Relaxed structures from a DFT study of interstitial W at the 1/2⟨111⟩ edge dislocation in W (Im-3m)

They can include metastable forms and reference structures, such as a clean host or a free molecule. Learned potentials proposed many of the starting structures, and made any amorphous part.

The defect in the dipole's cell (W610), relaxed in PBEsol with the first 430 atoms held:
610
Lattice="39.8148 0 0 0.4843 31.2347 -2.5757 0 0 7.7272" pbc="T T T"
W 19.298 15.622 -1.289
W 0.711 15.689 -1.291
W 3.355 15.82 -1.294
W 16.659 15.759 -1.286
W 6.01 15.929 -1.294
W 14.012 15.882 -1.284
W 8.679 15.984 -1.291
W 11.351 15.967 -1.287
W 0.592 20.234 -1.29
W 3.272 20.339 -1.292
W 16.762 20.297 -1.286
W 5.967 20.417 -1.292
W 11.377 20.444 -1.288
W 14.076 20.389 -1.286
W 8.672 20.455 -1.29
W 0.388 24.712 -1.285
W 3.152 24.807 -1.289
W 16.925 24.777 -1.291
W 5.909 24.88 -1.291
W 8.663 24.918 -1.29
W 11.415 24.911 -1.289
W 14.168 24.861 -1.289
W 40.011 29.091 -1.287
W 3.028 29.21 -1.289
W 17.08 29.177 -1.29
W 5.849 29.31 -1.29
W 14.257 29.289 -1.29
W 8.653 29.368 -1.291
W 11.45 29.361 -1.29
W 5.374 9.097 -0.057
W 7.901 9.272 -0.063
W 0.574 0.068 -0.001
W 17.627 0.074 -0.002
W 3.426 0.197 -0.001
W 14.772 0.211 -0.003
W 6.273 0.311 -0.003
W 11.928 0.324 0
W 9.102 0.365 -0.002
W 26.237 4.12 -0.001
W 29.012 4.095 0
W 31.789 4.123 0.001
W 23.455 4.192 0
W 34.573 4.195 0
W 20.657 4.295 0.002
W 37.372 4.295 -0.003
W 0.37 4.408 -0.006
W 17.84 4.415 0.005
W 3.21 4.536 -0.01
W 14.991 4.553 0.006
W 6.105 4.687 -0.01
W 12.079 4.715 -0.001
W 9.093 4.819 0
W 23.569 8.638 -0.002
W 26.292 8.576 -0.002
W 29.019 8.553 -0.001
W 31.748 8.574 0.001
W 34.474 8.634 0.002
W 20.855 8.729 0.001
W 37.193 8.722 -0.002
W 18.154 8.838 0.008
W 39.901 8.827 -0.008
W 2.76 8.949 -0.023
W 15.489 8.968 0.026
W 10.375 9.293 0.041
W 29.024 13.022 -0.001
W 31.713 13.048 0.002
W 23.664 13.137 -0.005
W 26.338 13.055 -0.004
W 34.39 13.124 0.003
W 37.052 13.234 0.002
W 21.007 13.252 -0.003
W 18.364 13.384 -0.001
W 39.701 13.363 0
W 2.523 13.502 -0.004
W 15.731 13.528 0.002
W 5.157 13.643 -0.005
W 7.801 13.742 -0.004
W 13.098 13.666 0.002
W 10.452 13.753 0
W 18.472 17.949 0.001
W 39.592 17.923 -0.003
W 2.43 18.047 -0.005
W 5.097 18.148 -0.005
W 15.82 18.071 0.002
W 7.779 18.21 -0.003
W 10.468 18.217 0
W 13.151 18.166 0.002
W 39.41 22.452 0.003
W 2.308 22.552 -0.002
W 5.031 22.632 -0.004
W 15.933 22.578 -0.001
W 7.758 22.681 -0.003
W 10.486 22.687 -0.001
W 13.212 22.651 0
W 39.164 26.873 0.003
W 2.158 26.983 0
W 16.072 27.02 -0.002
W 4.952 27.076 -0.002
W 7.733 27.134 -0.003
W 10.508 27.145 -0.002
W 13.285 27.104 -0.001
W 38.972 31.217 -0.001
W 12.895 9.13 0.063
W 7.845 6.914 1.249
W 36.509 2.071 1.286
W 19.623 2.152 1.289
W 39.346 2.193 1.285
W 2.385 2.325 1.284
W 16.77 2.29 1.288
W 13.895 2.44 1.286
W 5.261 2.468 1.286
W 8.141 2.579 1.282
W 11.014 2.568 1.288
W 28.098 6.325 1.287
W 30.85 6.332 1.288
W 22.591 6.436 1.289
W 25.346 6.362 1.287
W 33.605 6.383 1.288
W 19.829 6.534 1.292
W 36.365 6.465 1.286
W 17.058 6.646 1.3
W 39.13 6.564 1.281
W 2.091 6.674 1.271
W 4.908 6.789 1.259
W 14.248 6.765 1.31
W 11.331 6.902 1.325
W 25.418 10.831 1.284
W 28.12 10.79 1.286
W 30.826 10.796 1.288
W 33.528 10.847 1.29
W 22.728 10.913 1.284
W 36.219 10.936 1.29
W 20.054 11.022 1.287
W 38.894 11.047 1.287
W 17.401 11.149 1.293
W 1.731 11.175 1.279
W 4.355 11.326 1.27
W 14.775 11.3 1.302
W 6.958 11.479 1.267
W 9.565 11.543 1.288
W 12.173 11.461 1.306
W 36.124 15.464 1.291
W 20.178 15.576 1.285
W 38.766 15.598 1.287
W 1.592 15.734 1.284
W 17.539 15.714 1.289
W 14.896 15.844 1.292
W 4.239 15.86 1.281
W 12.24 15.945 1.29
W 6.899 15.955 1.283
W 9.57 15.986 1.287
W 38.631 20.154 1.289
W 1.483 20.271 1.284
W 17.653 20.261 1.288
W 4.169 20.369 1.283
W 6.868 20.435 1.285
W 12.278 20.431 1.289
W 14.973 20.361 1.29
W 9.574 20.457 1.287
W 1.309 24.746 1.289
W 4.072 24.835 1.286
W 15.086 24.836 1.286
W 6.828 24.898 1.285
W 9.58 24.921 1.286
W 12.332 24.899 1.287
W 1.141 29.131 1.288
W 18.025 29.135 1.285
W 3.97 29.246 1.286
W 6.786 29.336 1.285
W 12.383 29.343 1.285
W 15.196 29.255 1.286
W 9.586 29.374 1.285
W 3.644 8.994 2.544
W 6.228 9.16 2.504
W 8.746 9.3 2.54
W 18.579 0.028 2.575
W 1.525 0.112 2.575
W 4.377 0.238 2.574
W 15.724 0.166 2.573
W 7.218 0.338 2.571
W 12.874 0.291 2.574
W 10.042 0.362 2.574
W 27.163 4.106 2.575
W 29.937 4.099 2.576
W 32.716 4.143 2.576
W 24.384 4.164 2.575
W 35.505 4.226 2.575
W 21.591 4.258 2.577
W 38.308 4.331 2.572
W 1.313 4.449 2.568
W 18.781 4.373 2.579
W 15.946 4.505 2.583
W 4.167 4.583 2.566
W 7.089 4.737 2.574
W 13.058 4.661 2.581
W 10.076 4.81 2.566
W 24.476 8.614 2.573
W 27.2 8.563 2.574
W 29.928 8.555 2.576
W 32.656 8.59 2.577
W 21.758 8.696 2.575
W 35.381 8.661 2.577
W 19.052 8.8 2.581
W 38.098 8.755 2.572
W 0.982 8.865 2.564
W 16.375 8.921 2.593
W 13.754 9.07 2.625
W 11.222 9.255 2.642
W 27.232 13.038 2.573
W 29.921 13.024 2.576
W 24.554 13.105 2.571
W 32.607 13.068 2.578
W 21.891 13.211 2.572
W 35.28 13.158 2.579
W 19.244 13.339 2.574
W 37.936 13.276 2.577
W 0.766 13.408 2.574
W 16.608 13.479 2.577
W 3.401 13.55 2.571
W 13.976 13.623 2.578
W 6.037 13.683 2.571
W 11.336 13.732 2.577
W 8.685 13.758 2.573
W 37.831 17.834 2.575
W 19.353 17.905 2.576
W 0.66 17.966 2.572
W 16.705 18.033 2.577
W 3.317 18.084 2.57
W 14.043 18.138 2.578
W 5.99 18.174 2.571
W 8.675 18.219 2.573
W 11.364 18.205 2.576
W 0.498 22.487 2.577
W 16.838 22.548 2.574
W 3.215 22.581 2.572
W 14.12 22.63 2.576
W 5.939 22.653 2.572
W 8.667 22.688 2.573
W 11.395 22.68 2.575
W 40.102 26.911 2.577
W 3.09 27.016 2.574
W 17.005 26.986 2.572
W 5.88 27.1 2.573
W 8.658 27.144 2.573
W 11.433 27.137 2.574
W 14.212 27.08 2.574
W 37.07 31.13 2.574
W 3.022 6.712 3.841
W 5.87 6.835 3.829
W 5.223 11.382 3.842
W 7.826 11.514 3.846
W 34.625 1.996 3.863
W 20.57 2.109 3.864
W 37.454 2.111 3.861
W 0.48 2.236 3.86
W 17.724 2.243 3.864
W 3.342 2.372 3.86
W 14.856 2.39 3.862
W 6.223 2.512 3.862
W 11.973 2.532 3.86
W 9.099 2.584 3.859
W 26.263 6.345 3.862
W 29.015 6.322 3.863
W 31.768 6.345 3.864
W 23.51 6.408 3.863
W 34.524 6.407 3.863
W 20.75 6.499 3.866
W 37.286 6.497 3.86
W 0.238 6.599 3.854
W 17.984 6.607 3.872
W 15.193 6.724 3.884
W 8.96 6.919 3.85
W 12.319 6.864 3.899
W 26.318 10.813 3.861
W 29.022 10.786 3.862
W 31.728 10.808 3.864
W 23.624 10.882 3.859
W 34.427 10.874 3.866
W 20.943 10.983 3.861
W 37.113 10.971 3.865
W 18.283 11.105 3.866
W 39.78 11.088 3.86
W 2.609 11.222 3.852
W 15.648 11.246 3.874
W 13.041 11.413 3.883
W 10.437 11.53 3.874
W 21.058 15.53 3.86
W 37.005 15.508 3.865
W 39.646 15.643 3.862
W 18.419 15.668 3.863
W 2.473 15.778 3.858
W 15.778 15.802 3.867
W 5.124 15.897 3.857
W 13.127 15.916 3.867
W 7.788 15.974 3.86
W 10.46 15.981 3.864
W 39.518 20.195 3.863
W 2.377 20.306 3.859
W 15.868 20.331 3.865
W 5.068 20.395 3.859
W 7.77 20.447 3.861
W 13.178 20.412 3.865
W 10.476 20.453 3.863
W 39.28 24.678 3.868
W 2.231 24.778 3.863
W 16.005 24.808 3.861
W 4.99 24.859 3.861
W 7.746 24.911 3.861
W 10.498 24.919 3.862
W 13.25 24.882 3.862
W 39.063 29.049 3.864
W 2.086 29.171 3.863
W 16.137 29.217 3.861
W 4.91 29.28 3.861
W 13.319 29.319 3.861
W 7.72 29.356 3.861
W 10.518 29.371 3.861
W 16.676 0.12 5.149
W 5.325 0.277 5.149
W 13.822 0.253 5.149
W 8.161 0.356 5.148
W 36.438 4.259 5.149
W 39.246 4.369 5.146
W 2.259 4.491 5.142
W 5.133 4.634 5.141
W 11.078 4.768 5.137
W 25.384 8.593 5.149
W 39.001 8.79 5.146
W 1.873 8.905 5.135
W 4.513 9.043 5.108
W 7.064 9.223 5.073
W 28.128 13.027 5.149
W 25.445 13.078 5.147
W 22.777 13.173 5.147
W 20.125 13.295 5.148
W 1.645 13.455 5.149
W 4.278 13.598 5.146
W 6.918 13.717 5.147
W 38.711 17.879 5.149
W 1.544 18.008 5.147
W 4.206 18.118 5.146
W 6.884 18.195 5.147
W 4.122 22.608 5.147
W 6.848 22.669 5.148
W 6.806 27.119 5.148
W 9.583 27.148 5.149
W 15.141 27.052 5.149
W 39.438 0.025 5.15
W 2.475 0.155 5.151
W 10.984 0.347 5.151
W 25.311 4.14 5.151
W 28.088 4.098 5.151
W 30.863 4.108 5.152
W 22.524 4.224 5.152
W 33.644 4.167 5.151
W 19.72 4.334 5.154
W 16.896 4.459 5.158
W 14.028 4.606 5.156
W 8.095 4.783 5.159
W 28.11 8.556 5.15
W 30.838 8.562 5.152
W 33.565 8.611 5.153
W 22.663 8.666 5.15
W 36.287 8.69 5.151
W 19.952 8.763 5.154
W 17.263 8.878 5.163
W 14.616 9.017 5.187
W 12.057 9.2 5.225
W 9.556 9.3 5.156
W 30.817 13.033 5.152
W 33.499 13.094 5.154
W 36.167 13.195 5.154
W 38.819 13.319 5.152
W 17.486 13.431 5.151
W 14.854 13.577 5.154
W 12.218 13.703 5.154
W 9.568 13.762 5.15
W 17.589 17.992 5.153
W 14.932 18.106 5.154
W 9.572 18.221 5.15
W 12.259 18.189 5.153
W 1.403 22.52 5.151
W 15.027 22.606 5.151
W 9.577 22.69 5.15
W 12.304 22.668 5.151
W 1.223 26.947 5.152
W 4.022 27.047 5.15
W 12.358 27.123 5.15
W 38.021 31.173 5.15
W 35.567 2.032 6.438
W 21.515 2.067 6.44
W 18.675 2.197 6.44
W 38.399 2.151 6.436
W 1.431 2.28 6.436
W 15.814 2.339 6.439
W 4.301 2.42 6.437
W 12.933 2.49 6.436
W 7.182 2.55 6.436
W 10.057 2.582 6.439
W 27.181 6.332 6.438
W 29.933 6.325 6.439
W 24.428 6.383 6.439
W 32.686 6.362 6.44
W 35.444 6.435 6.438
W 21.671 6.467 6.441
W 38.208 6.53 6.435
W 1.163 6.636 6.426
W 18.907 6.569 6.446
W 3.961 6.749 6.413
W 6.849 6.882 6.393
W 27.219 10.799 6.437
W 29.924 10.788 6.439
W 32.629 10.825 6.441
W 21.835 10.947 6.436
W 24.52 10.855 6.435
W 35.324 10.903 6.442
W 38.005 11.008 6.439
W 0.849 11.131 6.433
W 19.167 11.063 6.44
W 16.523 11.196 6.447
W 3.483 11.273 6.424
W 6.089 11.435 6.417
W 8.694 11.537 6.429
W 35.241 15.422 6.443
W 37.886 15.553 6.44
W 16.128 6.685 6.456
W 13.293 6.811 6.466
W 10.273 6.922 6.451
W 13.906 11.357 6.457
W 11.304 11.501 6.455
W 28.924 24.319 -1.385
W 27.271 19.739 -1.293
W 29.89 19.715 -1.292
W 32.504 19.81 -1.289
W 24.659 19.865 -1.29
W 22.043 20.026 -1.289
W 35.119 19.961 -1.289
W 37.753 20.102 -1.289
W 19.413 20.172 -1.287
W 25.191 24.403 -1.34
W 31.941 24.364 -1.297
W 34.728 24.49 -1.283
W 22.405 24.551 -1.302
W 37.465 24.604 -1.283
W 19.656 24.674 -1.292
W 25.647 28.75 -1.285
W 28.546 28.653 -1.288
W 31.445 28.716 -1.295
W 22.769 28.908 -1.284
W 34.331 28.852 -1.29
W 37.182 28.976 -1.286
W 19.912 29.054 -1.289
W 26.373 17.536 -0.003
W 29.025 17.487 0
W 31.674 17.531 0
W 34.315 17.644 0.001
W 23.733 17.652 -0.001
W 21.103 17.8 0.001
W 36.951 17.783 0
W 29.01 21.921 -0.006
W 26.479 22.046 -0.023
W 31.557 21.995 0.003
W 23.902 22.189 -0.019
W 34.125 22.176 0.007
W 21.282 22.349 -0.006
W 36.749 22.323 0.004
W 18.621 22.476 -0.002
W 27.488 26.484 -0.017
W 30.595 26.495 -0.03
W 24.516 26.635 -0.009
W 33.552 26.644 -0.003
W 21.666 26.794 -0.008
W 36.378 26.767 0.005
W 18.86 26.917 -0.004
W 27.61 30.883 0.001
W 30.439 30.889 0.001
W 24.773 30.983 0.004
W 33.28 30.979 -0.004
W 21.92 31.125 0.003
W 36.129 31.098 -0.002
W 25.279 1.921 1.289
W 28.076 1.87 1.289
W 30.874 1.891 1.288
W 22.46 2.027 1.29
W 33.687 1.969 1.288
W 25.468 15.321 1.284
W 28.135 15.264 1.286
W 30.807 15.272 1.289
W 33.471 15.347 1.29
W 22.816 15.434 1.284
W 28.142 19.713 1.282
W 30.76 19.744 1.3
W 25.526 19.815 1.274
W 33.374 19.861 1.293
W 22.918 19.973 1.286
W 35.994 20.01 1.289
W 20.294 20.126 1.289
W 28.181 24.199 1.28
W 30.592 24.168 1.258
W 25.742 24.28 1.293
W 33.063 24.376 1.307
W 23.218 24.494 1.283
W 35.68 24.524 1.301
W 20.548 24.635 1.283
W 38.386 24.641 1.293
W 17.827 24.746 1.286
W 29.517 28.648 1.284
W 26.615 28.689 1.293
W 32.407 28.749 1.28
W 23.729 28.85 1.292
W 35.284 28.891 1.287
W 20.862 29.008 1.288
W 38.127 29.014 1.289
W 27.252 17.508 2.572
W 29.906 17.494 2.575
W 24.611 17.606 2.574
W 32.554 17.567 2.576
W 21.98 17.75 2.575
W 35.194 17.689 2.576
W 27.298 21.94 2.569
W 29.824 21.975 2.593
W 24.752 22.116 2.579
W 32.384 22.089 2.608
W 34.987 22.233 2.591
W 22.155 22.295 2.575
W 19.512 22.435 2.576
W 37.633 22.366 2.583
W 28.542 26.47 2.603
W 31.623 26.541 2.583
W 25.488 26.584 2.607
W 22.605 26.747 2.58
W 34.5 26.689 2.591
W 37.311 26.804 2.583
W 19.793 26.878 2.575
W 25.724 30.944 2.576
W 28.556 30.874 2.575
W 31.387 30.913 2.571
W 34.228 31.016 2.572
W 22.872 31.077 2.58
W 20.014 31.22 2.576
W 26.212 1.897 3.865
W 29.009 1.869 3.863
W 31.81 1.912 3.862
W 23.401 1.988 3.865
W 26.357 15.296 3.861
W 29.025 15.258 3.862
W 31.696 15.291 3.864
W 23.698 15.392 3.86
W 34.356 15.382 3.866
W 29.013 19.71 3.864
W 26.396 19.763 3.863
W 31.629 19.778 3.865
W 23.787 19.913 3.864
W 34.244 19.916 3.867
W 21.169 20.077 3.867
W 36.871 20.058 3.865
W 18.529 20.215 3.867
W 27.143 24.303 3.914
W 30.953 24.337 3.942
W 24.245 24.455 3.877
W 33.797 24.453 3.897
W 21.482 24.594 3.863
W 36.553 24.566 3.874
W 18.744 24.712 3.862
W 27.59 28.67 3.868
W 30.494 28.689 3.858
W 24.695 28.798 3.874
W 33.375 28.804 3.859
W 36.234 28.934 3.866
W 21.814 28.961 3.867
W 18.966 29.098 3.863
W 28.139 17.496 5.149
W 28.156 21.99 5.139
W 25.63 22.071 5.133
W 23.049 22.254 5.148
W 29.606 26.483 5.109
W 23.569 26.697 5.149
W 20.731 26.835 5.149
W 17.93 26.953 5.149
W 35.18 31.058 5.149
W 30.79 17.509 5.151
W 25.491 17.566 5.151
W 33.434 17.604 5.15
W 22.856 17.701 5.152
W 36.071 17.736 5.151
W 20.225 17.849 5.153
W 30.663 21.992 5.179
W 33.227 22.148 5.163
W 35.855 22.285 5.158
W 20.404 22.397 5.151
W 38.522 22.407 5.155
W 17.727 22.511 5.151
W 26.522 26.502 5.177
W 32.579 26.602 5.161
W 35.438 26.726 5.16
W 38.241 26.839 5.156
W 26.666 30.913 5.152
W 29.498 30.879 5.153
W 32.334 30.947 5.15
W 23.822 31.032 5.154
W 20.966 31.172 5.153
W 27.146 1.878 6.439
W 29.94 1.875 6.439
W 32.747 1.94 6.438
W 24.34 1.952 6.44
W 27.245 15.275 6.438
W 29.916 15.262 6.438
W 32.584 15.317 6.441
W 24.583 15.355 6.436
W 21.934 15.477 6.436
